Relaxed structures from a DFT study of the reaction Si-CH3 + H2 → Si-H + CH4 of one molecule with one Si-CH3 bond in organosilicate glass (SiCOH) with two methyl groups to three Si (modelled as Si27C18O45H54)

They can include metastable forms, forms that only their symmetry keeps from distorting, and reference structures, such as a clean host or a free molecule. Many lattices were held, and may come from another functional. Learned potentials proposed many of the starting structures, and made any amorphous part.

A cell of the film after the reaction, with the volatile product taken out (17 C, 52 H, 45 O and 27 Si atoms), relaxed in r2SCAN+rVV10:
141
Lattice="12.0142 -0.9735 0.2358 -0.9962 12.2226 0.3549 0.2379 0.334 12.0871" pbc="T T T"
H 1.072 8.805 0.318
O 10.072 5.697 0.442
Si 8.526 6.156 0.385
H 6.051 2.832 0.461
O 0.549 6.072 0.45
H 3.611 1.571 0.625
Si 2.035 5.492 0.733
H 7.727 2.501 0.93
O 4.077 8.771 1.052
H 9.871 9.716 1.416
Si 11.206 5.342 1.549
H 9.329 11.367 1.747
O 7.934 6.018 1.888
H -0.576 8.666 2.05
C 9.759 10.473 2.199
O 10.827 3.964 2.33
O 2.277 5.376 2.321
O 5.751 7.341 2.5
Si 4.598 8.475 2.541
H 11.504 0.975 2.573
H 10.755 10.737 2.565
H 9.77 1.172 2.838
C 11.399 6.709 2.766
H 1.353 9.932 2.949
Si 7.259 7.007 2.959
H 0.296 7.555 3.125
O 8.099 8.372 3.099
O 5.166 9.85 3.171
C 10.755 1.322 3.292
H 3.209 2.653 3.487
H 7.313 3.663 3.525
H 10.559 6.71 3.469
O 3.393 7.942 3.473
Si 8.718 9.802 3.561
Si 11.056 3.09 3.69
H 0.778 11.455 3.661
H 7.643 1.945 3.824
Si 2.077 4.804 3.831
C 1.471 10.617 3.793
H 2.489 11.016 3.758
H 5.759 0.332 3.976
H 4.336 3.928 3.987
O 0.563 4.261 3.991
O 7.477 10.783 3.982
H 10.817 0.692 4.185
C 3.338 3.508 4.159
C 7.374 2.893 4.301
O 7.246 6.211 4.359
Si 5.962 10.424 4.474
H 6.38 2.772 4.743
C 6.057 -0.345 4.782
O 10.062 3.639 4.85
O 2.266 6.049 4.873
O 9.615 9.565 4.894
Si 3.066 7.441 4.98
H 3.291 3.148 5.19
H 1.197 1.648 5.257
Si 1.142 9.791 5.407
H 6.656 0.222 5.5
O -0.332 9.108 5.452
Si 8.628 3.361 5.568
O 6.07 9.243 5.601
H 4.15 11.543 5.649
O 2.194 8.584 5.708
Si 7.928 6.255 5.828
O 9.317 7.071 5.769
O 4.418 7.219 5.847
Si 10.125 8.458 5.95
O 8.19 4.748 6.321
Si 0.683 1.865 6.615
Si 5.63 8.022 6.565
O 1.267 10.894 6.582
H 7.826 11.294 6.57
O 8.759 2.207 6.691
O 11.086 1 6.786
O 6.878 7.01 6.801
H 5.742 4.294 6.914
O 1.33 3.234 7.211
H 4.018 4.56 7.202
Si 9.596 1.034 7.448
O 9.929 9.052 7.434
H 1.23 6.303 7.51
O 1.102 0.62 7.569
H 4.758 3.011 7.632
C 4.919 4.095 7.607
C 7.771 11.633 7.609
H 6.719 11.671 7.912
O 5.202 8.544 8.035
H 4.113 0.185 8.081
Si 0.914 11.441 8.075
H 2.817 5.968 8.206
H 8.277 10.877 8.217
C 1.743 5.851 8.366
H 11.178 6.421 8.397
Si 1.183 4.111 8.583
O -0.049 10.376 8.846
Si 10.495 8.714 8.933
O 9.7 1.386 9.032
C 2.49 11.692 8.981
H 9.583 6.45 9.148
H 3.052 10.758 9.081
O 11.633 3.174 9.237
C 10.585 6.896 9.187
Si 5.395 4.688 9.285
H 1.47 6.423 9.261
O 5.371 6.306 9.403
Si 5.567 7.897 9.49
O 6.877 4.107 9.601
O 2.007 3.317 9.746
O 7.089 8.276 9.868
Si 10.407 2.467 10.025
O 9.47 9.433 9.972
H 2.308 12.099 9.978
H 11.03 6.622 10.148
O 9.348 3.638 10.374
O 4.413 4.127 10.453
O 4.561 8.546 10.574
H 1.481 8.981 10.652
Si 8.146 9.052 10.834
H 7.124 11.266 10.75
Si 7.868 4.034 10.88
Si 3.051 3.435 10.982
H 4.096 1.21 11.11
H 11.632 0.78 11.329
O 7.933 5.546 11.481
H 2.161 10.386 11.484
C 7.406 10.572 11.55
C 10.97 1.622 11.56
C 1.99 9.309 11.563
C 3.396 1.785 11.723
H 2.479 1.199 11.843
H 7.178 1.84 11.777
Si 3.572 8.424 11.853
O 8.62 8.029 12.014
H 10.108 1.238 12.117
O 2.41 4.374 12.145
H 6.51 10.341 12.136
H 11.507 2.321 12.21
C 7.269 2.858 12.17
O 3.346 6.843 12.171
H 8.121 11.087 12.196

A cell of the film after the reaction, with the volatile product taken out (17 C, 52 H, 45 O and 27 Si atoms), relaxed in r2SCAN+rVV10:
141
Lattice="12.0142 -0.9735 0.2358 -0.9962 12.2226 0.3549 0.2379 0.334 12.0871" pbc="T T T"
H 6.092 2.763 0.395
Si 8.538 6.168 0.42
O 10.091 5.734 0.466
O 0.553 6.046 0.461
H 3.607 1.607 0.653
Si 2.045 5.476 0.727
H 7.766 2.454 0.89
O 4.07 8.804 1.06
H 9.899 9.721 1.456
Si 11.222 5.352 1.567
H 9.286 11.357 1.733
O 7.957 6.026 1.926
H -0.499 8.671 2.063
C 9.748 10.495 2.216
O 2.281 5.3 2.311
O 10.811 3.989 2.356
O 5.765 7.366 2.476
C -0.564 7.691 2.545
Si 4.602 8.489 2.542
H 11.489 0.997 2.569
H 10.728 10.81 2.584
H 9.754 1.198 2.817
Si 7.259 7.025 2.973
H 1.365 9.947 2.964
H 0.344 7.541 3.141
O 8.103 8.386 3.123
O 5.158 9.858 3.196
C 10.734 1.338 3.284
H 3.128 2.566 3.544
H 7.302 3.702 3.523
H 10.609 6.739 3.482
O 3.402 7.926 3.464
Si 8.715 9.819 3.582
Si 11.038 3.1 3.707
H 0.776 11.456 3.693
H 7.615 1.979 3.81
Si 2.073 4.765 3.833
C 1.476 10.622 3.817
H 2.492 11.031 3.789
H 5.745 0.345 3.994
H 4.307 3.825 3.954
O 0.545 4.266 4.01
O 7.471 10.795 4.005
H 10.784 0.697 4.17
C 3.303 3.444 4.174
C 7.351 2.926 4.293
O 7.209 6.238 4.378
Si 5.955 10.439 4.495
H 6.353 2.811 4.728
C 6.057 -0.324 4.801
O 10.043 3.633 4.874
O 2.3 6.018 4.856
O 9.619 9.582 4.912
Si 3.077 7.421 4.971
H 1.139 1.619 5.212
H 3.278 3.13 5.22
Si 1.149 9.775 5.42
H 6.669 0.248 5.502
O -0.335 9.115 5.466
Si 8.597 3.375 5.574
O 6.062 9.265 5.629
O 2.183 8.549 5.695
H 4.16 11.568 5.687
Si 7.916 6.27 5.837
O 9.311 7.076 5.754
O 4.428 7.223 5.846
Si 10.121 8.46 5.959
O 8.171 4.763 6.33
Si 0.632 1.838 6.572
Si 5.626 8.035 6.581
O 1.305 10.857 6.614
H 7.823 11.286 6.625
O 11.043 1.046 6.747
O 8.697 2.214 6.697
H 5.186 4.796 6.81
O 6.883 7.034 6.821
O 1.335 3.171 7.186
H 5.602 3.171 7.374
O 9.915 9.03 7.45
O 0.99 0.562 7.506
Si 9.571 1.066 7.452
H 3.939 3.76 7.514
H 1.248 6.268 7.478
C 4.989 4.054 7.59
C 7.772 11.647 7.657
H 2.894 5.825 7.928
H 6.723 11.664 7.972
H 3.976 0.36 8.128
O 5.19 8.538 8.054
Si 0.878 11.436 8.075
C 1.852 5.785 8.254
H 8.304 10.916 8.273
H 11.194 6.401 8.397
Si 1.232 4.078 8.542
Si 10.491 8.684 8.943
O -0.053 10.35 8.853
O 9.721 1.443 9.026
C 2.404 11.817 9.017
H 9.597 6.411 9.144
H 3.042 10.935 9.141
O 11.693 3.196 9.225
H 1.755 6.377 9.172
C 10.594 6.866 9.188
Si 5.442 4.671 9.27
O 5.347 6.287 9.406
Si 5.559 7.876 9.502
O 6.948 4.156 9.586
O 2.065 3.284 9.7
O 7.087 8.239 9.879
Si 10.456 2.509 10.015
O 9.468 9.399 9.986
H 2.156 12.216 10.002
H 11.04 6.592 10.149
O 9.417 3.696 10.376
O 4.482 4.054 10.43
O 4.567 8.533 10.592
H 1.502 8.96 10.631
H 7.103 11.242 10.708
Si 8.134 9.034 10.84
Si 7.923 4.051 10.875
Si 3.091 3.414 10.952
H 4.088 1.168 11.173
H 11.648 0.787 11.303
H 2.166 10.384 11.443
C 11.019 1.651 11.543
O 7.953 5.542 11.526
C 1.993 9.309 11.544
C 7.391 10.568 11.522
H 7.265 1.816 11.689
C 3.396 1.784 11.754
H 2.466 1.223 11.896
Si 3.573 8.433 11.868
O 8.6 8.037 12.045
H 10.156 1.295 12.116
C 7.325 2.823 12.116
O 2.439 4.392 12.076
H 6.499 10.35 12.118
H 11.591 2.332 12.184
O 3.353 6.859 12.215
H 8.108 11.101 12.152
H 1.298 9.158 12.376

A cell of the film after the gas was taken out (18 C, 54 H, 45 O and 27 Si atoms), relaxed in r2SCAN+rVV10:
144
Lattice="12.0142 -0.9735 0.2358 -0.9962 12.2226 0.3549 0.2379 0.334 12.0871" pbc="T T T"
H 6.087 2.8 0.309
O 0.511 6.103 0.336
H 3.545 1.644 0.563
Si 2.002 5.522 0.573
H 7.764 2.508 0.801
O 4.108 8.765 0.947
Si 11.19 5.439 1.446
H 9.954 9.719 1.393
H 9.215 11.311 1.618
O 7.936 6.019 1.817
H -0.46 8.747 1.96
C 9.736 10.499 2.13
O 10.743 4.089 2.238
O 2.278 5.386 2.155
H 11.375 1.032 2.416
O 5.757 7.342 2.429
C -0.573 7.766 2.431
Si 4.617 8.488 2.443
H 10.684 10.9 2.499
H 9.652 1.358 2.595
Si 7.263 7.005 2.891
H 1.56 9.79 2.948
O 8.108 8.367 3.037
C 10.62 1.421 3.104
H 0.307 7.58 3.055
O 5.196 9.868 3.055
H 10.579 6.84 3.341
H 3.346 2.758 3.359
H 7.349 3.677 3.401
O 3.405 7.977 3.378
Si 8.728 9.795 3.5
H 0.679 11.243 3.451
Si 10.998 3.163 3.557
H 7.623 1.955 3.734
Si 2.051 4.842 3.669
C 1.477 10.55 3.73
H 2.418 11.11 3.745
O 0.534 4.29 3.796
H 5.74 0.316 3.893
O 7.493 10.771 3.947
H 10.584 0.77 3.983
H 4.325 4.109 3.956
H 1.055 2.018 4.109
C 3.354 3.606 4.051
C 7.372 2.918 4.191
O 7.243 6.203 4.287
Si 5.961 10.417 4.387
H 0.587 0.363 4.53
H 6.365 2.834 4.612
C 6.055 -0.352 4.7
O 2.207 6.092 4.708
C 1.186 1.225 4.843
O 10.056 3.663 4.782
O 9.656 9.548 4.812
H 2.235 0.918 4.853
Si 3.062 7.444 4.871
H 3.267 3.229 5.073
H 6.663 0.224 5.403
O -0.324 9.064 5.403
Si 1.145 9.762 5.364
Si 8.612 3.366 5.48
O 6.034 9.215 5.492
O 2.223 8.577 5.649
H 4.161 11.533 5.586
O 9.305 7.063 5.7
O 4.413 7.165 5.726
Si 7.916 6.245 5.76
Si 10.134 8.436 5.883
O 8.173 4.739 6.258
Si 0.607 1.707 6.518
Si 5.601 7.997 6.46
H 7.751 11.256 6.545
O 8.715 2.188 6.582
O 1.26 10.844 6.561
O 11.016 0.945 6.711
H 4.936 4.866 6.741
O 6.859 7.003 6.723
O 1.31 3.078 7.061
H 5.696 3.336 7.202
H 1.177 6.2 7.293
Si 9.533 1.022 7.372
O 9.932 9.04 7.362
H 3.969 3.59 7.492
C 4.948 4.079 7.5
O 0.962 0.502 7.559
C 7.698 11.619 7.576
H 2.831 5.764 7.726
O 5.148 8.527 7.917
H 6.649 11.647 7.886
H 3.978 0.266 8.058
C 1.793 5.729 8.066
Si 0.859 11.373 8.053
H 8.223 10.884 8.193
H 11.102 6.354 8.275
Si 1.19 4.022 8.391
O -0.054 10.253 8.806
O 9.643 1.416 8.946
Si 10.467 8.646 8.861
H 1.709 6.333 8.977
H 9.5 6.396 9.01
C 2.415 11.726 8.96
O 11.648 3.137 9.075
C 10.509 6.822 9.069
H 3.048 10.839 9.063
Si 5.401 4.696 9.182
O 5.316 6.313 9.327
Si 5.517 7.905 9.383
O 6.904 4.171 9.498
O 2.031 3.278 9.578
O 7.041 8.29 9.753
Si 10.411 2.493 9.899
O 9.451 9.378 9.898
H 10.94 6.516 10.028
H 2.2 12.125 9.954
O 9.39 3.701 10.247
O 4.431 4.084 10.337
O 4.518 8.592 10.45
H 1.455 9.09 10.616
H 7.081 11.29 10.56
Si 8.089 9.068 10.729
Si 3.037 3.436 10.841
Si 7.905 4.072 10.767
H 4.035 1.195 11.089
H 11.607 0.788 11.199
C 10.985 1.658 11.437
O 7.951 5.569 11.4
C 7.373 10.627 11.381
C 1.989 9.386 11.523
H 2.179 10.461 11.47
H 7.262 1.846 11.618
C 3.341 1.816 11.661
H 2.409 1.257 11.799
Si 3.559 8.465 11.75
O 2.361 4.423 11.945
H 10.128 1.315 12.026
C 7.319 2.86 12.03
O 3.31 6.881 12.023
O 8.492 8.077 11.961
H 6.489 10.428 11.996
H 8.107 11.163 11.99
H 11.569 2.346 12.058
O 10.308 6.179 12.431
Si 8.736 6.544 12.396
H 1.326 9.208 12.375

A cell of the film with the gas or its products, at a minimum along the reaction's path (18 C, 56 H, 45 O and 27 Si atoms), relaxed in r2SCAN+rVV10:
146
Lattice="12.579 0.0609 0.2249 0.062 11.8359 0.0011 0.2299 -0.0009 12.4264" pbc="T T T"
O 0.957 9.661 0.129
H 7.347 8.197 0.31
O 8.176 11.195 0.332
H 2.924 4.205 0.416
C 6.495 8.876 0.415
Si 2.486 9.167 0.366
O 12.013 11.892 0.43
Si 4.351 11.711 0.518
H 8.936 5.894 0.683
O 3.389 10.448 0.776
Si 2.164 1.952 1.028
H 5.731 8.376 1.019
O 3.617 1.232 1.087
C 10.848 9.372 1.104
Si 12.317 10.461 1.125
H 11.586 2.962 1.238
C 2.347 3.761 1.232
H 5.956 6.143 1.213
Si 7.011 10.458 1.202
H 1.367 4.249 1.269
H 10.586 6.16 1.269
O 5.749 11.489 1.292
H 5.506 4.436 1.353
H 9.958 9.902 1.449
H 9.808 4.589 1.501
C 9.635 5.669 1.496
H 2.111 6.985 1.469
H 4.331 5.699 1.746
C 2.558 7.946 1.743
H 11.009 8.497 1.742
C 5.385 5.425 1.809
H 3.585 7.766 2.074
O 1.198 1.375 2.188
H 2.863 3.968 2.173
O 0.214 10.754 2.433
H 8.989 1.785 2.508
H 2.007 8.343 2.604
O 7.599 10.212 2.696
Si 0.417 0.345 3.146
Si 8.946 6.19 3.118
O 8.481 7.744 3.057
O 7.653 5.256 3.475
Si 6.024 5.385 3.528
C 8.812 1.641 3.58
H 8.403 0.634 3.705
O 11.592 1.095 3.771
Si 8.183 9.171 3.796
H 10.496 10.012 3.841
H 8.054 2.367 3.891
H 2.824 5.333 3.892
H 1.066 5.289 4.153
O 5.416 4.112 4.332
O 10.049 5.996 4.312
O 5.639 6.739 4.366
O 1.333 0.078 4.455
Si 10.381 1.89 4.495
O 10.775 3.479 4.548
C 9.716 9.805 4.579
C 2.038 5.347 4.652
O 7.024 8.918 4.926
H 5.005 1.24 5.198
O 1.946 2.526 5.201
H 2.101 6.315 5.162
H 9.546 10.712 5.165
H 10.098 9.033 5.258
Si 10.313 4.8 5.372
H 6.68 1.625 5.629
Si 6.371 7.576 5.55
Si 1.577 1.042 5.729
C 5.633 1.786 5.908
Si 5.28 3.582 5.877
Si 2.255 3.989 5.872
O 10.289 1.38 6.05
O 8.96 4.465 6.206
O 7.559 6.682 6.201
O 3.785 3.956 6.438
O 11.497 5.239 6.396
H 7.339 10.978 6.476
O 0.231 1.052 6.606
O 2.762 0.477 6.662
O 5.301 7.923 6.698
O 6.359 4.387 6.8
H 5.485 1.352 6.899
H 11.607 9.312 6.895
Si 7.732 5.239 6.951
H 12.633 7.875 6.952
O 1.2 4.177 7.111
Si 11.327 1.521 7.287
O 4.042 10.109 7.285
H 8.712 10.256 7.329
H 8.404 0.17 7.38
C 7.951 11.042 7.381
C 12.039 8.56 7.565
Si 12.195 4.46 7.664
O 11.395 3.043 7.826
O 1.482 10.386 7.844
Si 2.899 11.14 7.774
Si 4.83 8.851 7.926
H 11.215 7.991 8.006
O 10.823 0.506 8.433
Si 0.462 9.377 8.604
C 8.106 5.514 8.726
H 8.934 6.222 8.834
O 6.088 9.403 8.785
H 4.111 2.839 8.861
O 3.861 7.994 8.882
Si 6.904 10.822 8.864
O 5.795 0.235 8.971
H 8.376 4.585 9.239
H 7.237 5.948 9.229
O 3.265 11.738 9.232
C 12.027 5.357 9.254
H 12.525 6.328 9.26
H 2.38 5.402 9.459
H 10.974 5.495 9.517
O 1.312 8.36 9.544
O 12.049 10.328 9.767
Si 4.504 0.648 9.879
C 4.263 2.468 9.882
Si 11.392 11.797 9.875
H 12.486 4.741 10.034
Si 2.746 7.764 10.042
H 7.908 2.033 10.104
O 7.77 10.773 10.239
H 5.124 2.995 10.305
O 12.41 1.035 10.446
C 2.597 5.963 10.374
H 3.371 2.727 10.46
H 3.536 5.58 10.784
O 10.139 11.71 10.873
C 7.899 1.672 11.139
H 1.8 5.759 11.097
H 5.945 6.084 11.052
H 5.719 6.791 11.107
Si 8.568 11.769 11.248
O 4.78 0.04 11.358
O 3.241 8.554 11.378
H 6.876 1.751 11.52
H 8.525 2.343 11.738
H 6.31 9.054 11.843
Si 12.662 1.361 12.022
O 1.679 1.573 12.025
H 11.949 3.734 12.073
H 10.609 2.632 12.413
H 10.887 9.028 12.508
C 11.675 2.808 12.588

A cell of the film with the gas or its products, at a minimum along the reaction's path (18 C, 56 H, 45 O and 27 Si atoms), relaxed in r2SCAN+rVV10:
146
Lattice="12.579 0.0609 0.2249 0.062 11.8359 0.0011 0.2299 -0.0009 12.4264" pbc="T T T"
H 0.085 5.725 0.107
C 6.902 8.781 0.19
O 3.222 10.628 0.314
O 8.122 11.36 0.283
O 12.561 11.626 0.31
H 10.41 1.985 0.436
C 11.408 2.434 0.434
Si 2.684 9.095 0.411
Si 4.415 11.704 0.38
O 1.061 9.168 0.48
H 8.778 5.671 0.634
H 6.299 8.077 0.769
H 1.637 5.642 0.975
O 3.775 1.218 1.071
Si 2.323 1.936 1.125
C 0.556 5.737 1.092
H 5.612 6.09 1.15
H 10.413 6.184 1.087
C 10.878 9.461 1.075
Si 7.091 10.381 1.087
Si 12.51 10.28 1.201
O 5.662 11.154 1.24
H 10.071 10.148 1.342
H 2.535 3.35 1.444
H 5.407 4.344 1.364
H 9.877 4.534 1.433
C 9.558 5.58 1.399
H 11.671 2.675 1.469
H 0.328 6.681 1.589
H 0.181 4.904 1.689
H 10.817 8.578 1.717
C 5.201 5.323 1.812
H 4.116 5.449 1.843
H 4.421 8.246 1.968
C 3.333 8.336 1.954
H 2.904 7.349 2.146
O 1.371 1.26 2.24
O 0.286 10.693 2.508
H 9.046 1.657 2.562
O 7.674 10.152 2.587
H 3.05 8.983 2.793
Si 8.899 6.106 3.029
O 8.479 7.672 2.965
Si 0.517 0.285 3.201
O 7.577 5.215 3.379
Si 5.951 5.347 3.49
C 8.894 1.534 3.64
H 2.638 4.871 3.576
Si 8.212 9.102 3.705
H 8.488 0.531 3.795
O 11.705 1.089 3.773
H 10.561 9.839 3.787
H 8.14 2.265 3.949
H 1.061 5.379 4.207
O 9.999 5.899 4.224
O 5.393 4.067 4.313
O 5.607 6.701 4.351
O 1.374 0.014 4.548
Si 10.472 1.827 4.526
C 2.111 5.218 4.47
C 9.754 9.692 4.51
O 10.807 3.426 4.571
H 2.545 6.179 4.767
O 7.036 8.874 4.826
H 9.613 10.625 5.061
H 5.057 1.206 5.166
O 1.911 2.488 5.222
H 10.084 8.929 5.226
Si 10.298 4.763 5.338
Si 6.386 7.551 5.497
H 6.721 1.627 5.601
Si 1.626 1.008 5.8
Si 2.269 3.973 5.811
C 5.671 1.76 5.882
Si 5.283 3.549 5.858
O 10.42 1.308 6.08
O 7.579 6.647 6.128
O 8.955 4.426 6.19
O 11.468 5.27 6.349
O 3.784 3.913 6.412
H 7.49 10.919 6.387
O 2.869 0.512 6.696
O 0.322 0.99 6.742
O 5.372 7.931 6.69
O 6.353 4.374 6.774
H 0.236 7.838 6.761
H 5.538 1.31 6.867
Si 7.727 5.222 6.917
H 11.835 9.365 6.88
O 1.217 4.276 7.027
H 8.552 0.168 7.228
H 8.896 10.26 7.239
Si 11.412 1.517 7.346
O 4.233 10.182 7.262
C 8.12 11.031 7.276
Si 12.214 4.515 7.605
C 12.22 8.606 7.572
O 11.467 3.071 7.78
Si 3.079 11.174 7.799
Si 4.979 8.903 7.915
O 1.69 10.382 7.91
H 11.363 8.067 7.987
O 10.879 0.584 8.552
Si 0.627 9.401 8.641
H 4.193 2.866 8.739
C 8.073 5.528 8.696
O 6.281 9.428 8.728
H 8.887 6.251 8.812
Si 7.104 10.845 8.782
O 6.007 0.269 8.888
O 3.998 8.136 8.931
H 2.59 5.446 9.12
H 8.351 4.608 9.221
C 12.05 5.407 9.2
H 7.188 5.948 9.186
H 12.6 6.35 9.227
O 3.484 11.78 9.245
H 11 5.603 9.438
O 1.439 8.372 9.605
C 4.476 2.541 9.747
Si 4.743 0.728 9.807
O 12.206 10.379 9.766
H 8.254 2.024 9.865
Si 11.532 11.833 9.95
H 5.367 3.101 10.045
H 12.455 4.762 9.988
Si 2.875 7.718 10.032
C 2.796 5.886 10.101
O 7.996 10.816 10.143
H 3.652 2.811 10.417
H 3.764 5.5 10.44
O 12.551 1.079 10.512
H 2.036 5.536 10.804
C 8.175 1.759 10.926
O 10.321 11.679 11.005
H 7.148 1.95 11.25
Si 8.712 11.831 11.195
O 5.082 0.209 11.31
H 8.834 2.428 11.489
O 3.328 8.297 11.486
H 6.66 8.92 11.638
Si 0.274 1.21 11.881
O 1.794 1.78 12.108
H 11.59 3.37 12.295
H 8.115 8.324 12.455
H 10.95 9.145 12.463

A cell of the film after the reaction, with the volatile product taken out (17 C, 52 H, 45 O and 27 Si atoms), relaxed in r2SCAN+rVV10:
141
Lattice="12.579 0.0609 0.2249 0.062 11.8359 0.0011 0.2299 -0.0009 12.4264" pbc="T T T"
C 6.732 8.831 0.284
O 1.013 9.275 0.343
O 8.17 11.306 0.278
O 12.452 11.718 0.293
H 10.389 2.15 0.381
C 11.404 2.559 0.379
Si 2.63 9.126 0.392
Si 4.394 11.721 0.458
H 9.087 5.897 0.609
O 3.253 10.604 0.66
H 6.084 8.205 0.905
O 3.759 1.298 1.014
Si 2.296 1.991 1.065
H 5.712 6.011 1.114
C 10.845 9.498 1.074
Si 12.463 10.345 1.144
Si 7.082 10.433 1.124
H 10.711 6.179 1.26
O 5.727 11.331 1.275
H 11.674 2.795 1.414
H 2.474 3.419 1.354
H 5.572 4.262 1.354
H 9.948 4.594 1.443
C 9.759 5.671 1.443
H 10.038 10.17 1.373
H 2.629 7.013 1.643
H 10.829 8.617 1.722
C 5.323 5.239 1.785
H 4.235 5.323 1.806
C 3.068 8.007 1.781
H 4.144 7.889 1.93
O 1.364 1.313 2.192
O 0.292 10.73 2.445
H 9.047 1.81 2.537
O 7.683 10.193 2.615
H 2.653 8.425 2.705
Si 9.008 6.167 3.044
O 8.551 7.723 2.986
Si 0.523 0.318 3.145
O 7.696 5.24 3.338
Si 6.068 5.324 3.462
C 8.909 1.617 3.607
H 2.771 4.885 3.584
H 8.52 0.599 3.705
O 11.71 1.118 3.726
Si 8.241 9.146 3.724
H 10.563 9.952 3.808
H 8.149 2.317 3.97
H 1.136 5.301 4.133
O 5.546 4.054 4.325
O 10.076 5.963 4.268
O 5.685 6.691 4.287
C 2.18 5.2 4.449
O 1.392 0.032 4.479
Si 10.495 1.874 4.49
C 9.765 9.772 4.534
O 10.859 3.467 4.552
H 2.544 6.183 4.764
O 7.059 8.884 4.832
H 9.6 10.693 5.097
H 5.136 1.2 5.213
O 1.996 2.475 5.204
H 10.122 9.008 5.235
Si 10.369 4.795 5.349
Si 6.425 7.536 5.465
Si 1.664 0.994 5.75
H 6.799 1.606 5.668
Si 2.346 3.96 5.795
C 5.747 1.759 5.929
Si 5.377 3.55 5.87
O 10.44 1.337 6.037
O 7.625 6.647 6.098
O 9.027 4.447 6.198
O 3.866 3.92 6.384
O 11.549 5.275 6.36
H 7.464 10.937 6.413
O 2.89 0.446 6.638
O 5.381 7.87 6.645
O 0.353 0.987 6.683
O 6.429 4.376 6.808
H 5.588 1.329 6.919
Si 7.796 5.243 6.919
H 11.673 9.357 6.945
O 1.294 4.25 7.014
H 12.631 7.874 6.998
O 4.219 10.102 7.23
H 8.527 0.143 7.306
Si 11.445 1.517 7.296
H 8.852 10.232 7.258
C 8.084 11.01 7.313
Si 12.293 4.496 7.602
C 12.09 8.597 7.616
Si 3.049 11.093 7.731
O 11.525 3.061 7.757
O 1.652 10.305 7.777
Si 4.965 8.821 7.879
H 11.253 8.078 8.093
O 10.899 0.568 8.483
Si 0.595 9.391 8.602
C 8.165 5.598 8.684
O 6.255 9.345 8.714
H 4.166 2.759 8.762
H 9.001 6.3 8.762
Si 7.053 10.775 8.803
O 5.928 0.173 8.927
O 3.976 8.022 8.864
H 8.423 4.69 9.238
C 12.141 5.367 9.208
H 7.299 6.063 9.169
H 12.666 6.324 9.234
O 3.397 11.677 9.201
H 2.572 5.402 9.49
H 11.09 5.534 9.465
O 1.427 8.363 9.549
Si 4.639 0.607 9.823
C 4.385 2.423 9.782
O 12.262 10.426 9.76
H 8.113 1.97 9.871
Si 11.525 11.853 9.904
H 12.575 4.726 9.984
Si 2.873 7.784 10.037
H 5.263 2.973 10.136
O 7.94 10.744 10.167
H 3.527 2.694 10.406
C 2.767 5.985 10.395
O 12.493 1.145 10.474
H 3.717 5.638 10.816
C 8.079 1.691 10.93
O 10.289 11.672 10.923
H 1.977 5.768 11.121
Si 8.688 11.781 11.177
O 4.922 0.038 11.318
H 7.055 1.835 11.288
O 3.361 8.59 11.367
H 8.725 2.382 11.482
H 6.476 8.978 11.74
Si 12.803 1.344 12.063
O 1.765 1.797 12.053
H 11.622 3.493 12.235
H 7.895 8.281 12.54
H 10.877 9.176 12.473
